Relaxed crystal structures

K3AlAs2O6 (P-3m1), relaxed in r2SCAN:
{"group": "P-3m1", "cell": {"a": 5.488, "c": 6.84}, "sites": [["K", "1a", 0, 0, 0], ["Al", "1b", 0, 0, 0.5], ["As", "2d", "1/3", "2/3", 0.2222], ["K", "2d", "1/3", "2/3", 0.6745], ["O", "6i", 0.166, 0.834, 0.3323]]}

K3AlSb2O6 (P-3m1), relaxed in r2SCAN:
{"group": "P-3m1", "cell": {"a": 5.685, "c": 6.917}, "sites": [["K", "1a", 0, 0, 0], ["Al", "1b", 0, 0, 0.5], ["Sb", "2d", "1/3", "2/3", 0.2029], ["K", "2d", "1/3", "2/3", 0.6573], ["O", "6i", 0.1601, 0.8399, 0.3328]]}

K2NaAlAs2O6 (P-3m1), relaxed in r2SCAN:
{"group": "P-3m1", "cell": {"a": 5.468, "c": 6.342}, "sites": [["Na", "1a", 0, 0, 0], ["Al", "1b", 0, 0, 0.5], ["As", "2d", "1/3", "2/3", 0.1958], ["K", "2d", "1/3", "2/3", 0.6755], ["O", "6i", 0.1645, 0.8355, 0.3144]]}

Na3Al(BO3)2 (P-3m1), relaxed in r2SCAN:
{"group": "P-3m1", "cell": {"a": 5.003, "c": 5.839}, "sites": [["Na", "1a", 0, 0, 0], ["Al", "1b", 0, 0, 0.5], ["B", "2d", "1/3", "2/3", 0.3008], ["Na", "2d", "1/3", "2/3", 0.7403], ["O", "6i", 0.175, 0.825, 0.2995]]}

K2NaAl(BO3)2 (P-3m1), relaxed in r2SCAN:
{"group": "P-3m1", "cell": {"a": 5.117, "c": 5.837}, "sites": [["Na", "1a", 0, 0, 0], ["Al", "1b", 0, 0, 0.5], ["B", "2d", "1/3", "2/3", 0.3121], ["K", "2d", "1/3", "2/3", 0.8045], ["O", "6i", 0.1772, 0.8228, 0.303]]}

Na2LiAl(BO3)2 (P-3m1), relaxed in r2SCAN:
{"group": "P-3m1", "cell": {"a": 4.961, "c": 5.345}, "sites": [["Li", "1a", 0, 0, 0], ["Al", "1b", 0, 0, 0.5], ["B", "2d", "1/3", "2/3", 0.2846], ["Na", "2d", "1/3", "2/3", 0.7792], ["O", "6i", 0.1739, 0.8261, 0.2784]]}

LiSr2Be2AlO6 (P-3m1), relaxed in r2SCAN:
{"group": "P-3m1", "cell": {"a": 5.255, "c": 5.401}, "sites": [["Li", "1a", 0, 0, 0], ["Al", "1b", 0, 0, 0.5], ["Be", "2d", "1/3", "2/3", 0.2764], ["Sr", "2d", "1/3", "2/3", 0.761], ["O", "6i", 0.1673, 0.8327, 0.2795]]}

Na3Al(BO3)2 (P-3), relaxed in r2SCAN:
{"group": "P-3", "cell": {"a": 4.989, "c": 5.807}, "sites": [["Na", "1a", 0, 0, 0], ["Al", "1b", 0, 0, 0.5], ["B", "2d", "1/3", "2/3", 0.3021], ["Na", "2d", "1/3", "2/3", 0.7488], ["O", "6g", 0.2167, 0.8649, 0.3]]}
